Relaxed structures from a DFT study of an O vacancy near the interface of amorphous HfO2 on amorphous InGa3Zn2O8

They can include metastable forms and reference structures, such as a clean host or a free molecule. Learned potentials proposed many of the starting structures, and made any amorphous part.

A reaction's end (Ga30HHf40In10O159Zn20, charge +1), relaxed in HSE06:
260
Lattice="11 0 0 0 11 0 0 0 25.96" pbc="T T T"
O 6.286 8.392 0
Ga 0.858 4.849 0.178
O 0.63 1.337 0.385
Ga 1.804 9.357 0.558
O 4.509 5.747 0.719
O 4.29 10.982 0.656
O 0.51 8.07 0.827
O 10.27 5.843 0.938
O 3.443 8.458 0.903
Zn 4.759 1.887 0.986
In 9.743 2.428 1.094
O 7.71 9.959 1.302
Zn 7.286 0.844 1.701
O 1.825 5.505 1.662
O 7.179 5.852 1.705
Zn 7.073 7.962 1.78
In 9.779 9.803 1.833
O 1.03 10.364 1.945
Ga 1.399 1.284 2.136
O 6.216 2.61 2.135
Zn 5.705 4.573 2.081
Ga 4.493 9.767 2.09
O 3.148 2.019 2.18
Ga 0.508 6.768 2.259
O 9.02 7.78 2.342
O 0.587 3.016 2.393
In 3.463 6.759 2.443
O 9.342 0.852 2.47
O 8.902 3.72 2.537
Ga 8.896 5.606 2.523
Zn 2.614 3.836 2.693
O 5.212 8.069 2.86
O 5.77 0.04 2.982
O 1.719 7.844 3.138
O 4.222 4.902 3.362
O 10.594 5.784 3.541
O 3.335 10.165 3.467
Zn 7.551 2.873 3.604
Zn 4.048 1.005 3.695
Ga 1.509 9.647 3.725
Ga 0.157 4.059 3.883
O 10.289 9.63 3.982
O 1.167 0.743 4.081
O 8.189 6.037 4.29
In 10.081 0.78 4.497
In 9.041 7.944 4.487
Ga 6.737 10.625 4.462
O 1.892 4.256 4.566
Ga 5.437 7.854 4.711
O 7.086 8.863 4.678
O 8.019 0.933 4.941
O 3.472 6.885 4.873
O 10.235 2.95 5.025
O 6.614 3.553 5.089
Ga 3.453 5.043 5.154
O 3.697 1.942 5.28
Ga 7.223 5.181 5.547
O 1.614 9.289 5.582
O 5.903 6.422 5.721
O 5.872 0.191 5.987
In 1.911 1.24 6.007
Ga 2.751 8.003 6.116
Zn 5.072 2.909 6.155
O 4.563 8.663 6.342
O 9.725 7.88 6.446
O 10.797 0.304 6.554
Ga 7.438 1.075 6.748
Zn 0.004 9.304 6.657
Ga 10.445 3.381 6.789
O 4.083 4.532 6.832
Ga 4.723 10.347 7.106
O 1.043 2.618 7.303
O 10.554 5.126 7.277
O 7.958 5.154 7.266
O 3.025 0.004 7.387
Zn 5.634 7.189 7.426
O 6.318 2.296 7.56
O 9.094 2.296 7.571
Ga 9.157 6.563 7.596
O 2.061 7.398 7.705
O 8.293 10.736 7.782
Ga 9.908 0.614 8.185
O 7.41 7.605 8.209
Zn 0.909 5.885 8.306
O 5.756 10.316 8.619
In 7.706 3.569 8.659
O 0.395 9.787 8.655
Ga 4.232 4.679 8.77
Ga 7.44 9.371 8.778
O 4.601 6.629 8.949
Ga 2.182 10.342 8.889
Zn 1.76 2.683 9.007
O 3.751 2.898 9.148
Zn 5.421 1.597 9.16
O 10.179 6.858 9.224
Ga 2.889 7.375 9.422
O 6.032 4.569 9.565
O 2.369 5.475 9.596
O 3.44 9.173 9.56
O 1.923 0.791 9.95
O 9.871 0.937 10.027
Ga 10.755 8.618 9.978
O 7.141 2.035 10.087
O 8.96 9.208 10.094
In 6.567 6.547 10.184
O 8.876 4.071 10.458
O 6.47 8.791 10.463
O 1.369 7.834 10.596
Ga 4.886 9.893 10.562
O 4.784 0.711 10.712
O 1.105 3.188 10.744
Ga 9.321 5.897 10.714
Ga 8.306 1.005 11.019
Zn 0.468 0.44 11.114
In 3.285 2.013 11.184
Ga 1.809 4.849 11.375
Zn 7.198 3.475 11.532
Ga 7.93 9.046 11.602
O 3.505 4.035 11.688
O 10.877 5.379 11.682
O 5.255 6.614 11.832
O 0.077 9.601 11.843
In 10.271 3.19 12.009
O 7.69 10.728 12.232
O 4.609 9.441 12.324
O 8.329 2.113 12.528
Ga 4.733 5.038 12.501
Ga 1.156 8.06 12.471
O 10.99 1.329 12.79
O 2.097 6.324 12.793
H 7.855 7.032 12.778
O 2.81 0.969 12.91
O 6.219 4.09 12.989
O 7.701 7.942 13.07
Zn 5.603 8.036 13.113
O 1.265 3.741 13.33
O 10.636 7.452 13.444
Zn 10.419 10.478 13.446
Zn 3.491 10.251 13.567
O 9.696 4.204 13.821
Hf 0.248 5.511 13.849
O 2.167 8.635 13.999
Hf 7.419 0.883 14.131
Hf 1.567 1.964 14.094
O 4.298 5.267 14.342
Hf 3.174 6.931 14.696
O 8.934 10.701 14.696
O 5.731 2.045 14.758
Zn 9.42 7.707 14.891
O 4.959 7.94 14.912
Hf 5.715 4.041 15.063
O 0.536 10.797 15.053
O 1.659 5.705 15.349
O 6.143 10.624 15.256
O 8.48 2.14 15.366
O 3.03 2.446 15.497
O 3.316 10.582 15.481
O 7.313 5.063 15.607
O 10.109 5.93 15.635
O 0.41 2.19 15.755
Hf 9.127 4.103 15.818
Hf 9.953 0.847 16.113
Hf 4.598 0.982 16.136
O 8.009 8.054 16.069
Hf 1.622 9.485 16.126
Hf 6.149 8.879 16.425
O 2.72 7.7 16.575
O 10.952 8.124 16.617
O 5.394 3.957 17.048
O 10.963 4.119 17.058
Hf 0.693 6.206 17.09
Hf 1.824 2.99 17.154
O 5.498 7.181 17.523
O 10.063 10.392 17.513
O 5.945 1.201 17.624
O 8.437 4.272 17.719
Hf 6.828 5.59 17.827
Hf 9.094 8.527 17.799
O 9.537 1.846 17.88
O 3.494 1.875 17.886
O 4.894 9.715 17.864
O 2.127 10.134 17.863
O 2.176 4.841 17.995
O 7.429 9.66 17.953
Hf 3.686 8.068 18.433
O 1.046 1.78 18.558
O 8.228 6.845 18.649
Hf 5.264 2.829 18.819
Hf 10.06 3.653 18.906
O 10.75 5.766 18.903
O 1.652 7.51 18.948
Hf 10.084 0.442 19.26
Hf 2.664 0.504 19.323
Hf 6.407 10.957 19.251
O 6.077 4.738 19.444
O 10.142 8.426 19.544
O 3.835 6.444 19.664
O 6.907 2.081 19.809
Hf 1.779 5.624 19.92
O 4.617 0.931 19.986
O 3.256 9.408 20.067
O 8.373 10.805 20.111
O 0.782 10.774 20.162
O 0.732 3.905 20.311
O 8.848 4.525 20.258
O 4.179 3.439 20.441
Hf 9.462 6.495 20.447
O 9.874 2.091 20.462
Hf 0.97 8.767 20.513
O 6.143 9.761 20.943
O 2.353 1.611 21.128
Hf 4.727 5.322 21.198
Hf 7.589 3.272 21.29
O 0.416 6.79 21.255
O 8.057 7.688 21.304
Hf 0.557 2.308 21.546
O 2.653 5.596 21.741
Hf 8.115 9.628 21.809
Hf 4.367 9.05 21.867
O 10.281 9.473 21.926
Hf 4.196 2.013 22.015
O 6.625 4.913 21.988
O 5.289 7.188 22.002
O 2.284 8.435 22.133
O 6.213 2.155 22.505
O 9.135 5.72 22.457
O 4.213 10.966 22.519
O 8.684 2.831 22.929
O 4.228 3.977 22.903
Hf 7.236 6.683 22.94
O 0.464 3.483 23.135
Hf 1.63 6.766 23.079
O 0.427 0.941 23.233
O 7.209 8.707 23.48
O 8.681 10.751 23.485
Hf 10.67 10.151 23.74
Hf 9.642 4.39 23.875
O 3.159 1.712 24.018
O 0.334 8.203 23.962
O 4.276 8.927 24.005
Hf 7.092 2.211 24.409
O 3.103 6.367 24.398
O 0.309 5.793 24.506
O 5.791 5.975 24.458
Hf 3.921 10.861 24.558
O 6.075 0.312 24.681
Hf 1.262 2.184 24.673
O 8.484 6.573 24.716
Hf 4.135 4.491 24.789
O 8.015 3.94 25.045
O 1.923 10.293 24.961
Hf 7.501 9.956 25.141
O 5.409 3.009 25.401
Hf 10.191 7.36 25.391
Hf 4.633 7.463 25.354
O 10.663 3.497 25.528
O 2.322 3.826 25.465
O 9.604 9.411 25.495
Zn 7.204 5.499 25.801
O 8.206 1.301 25.883
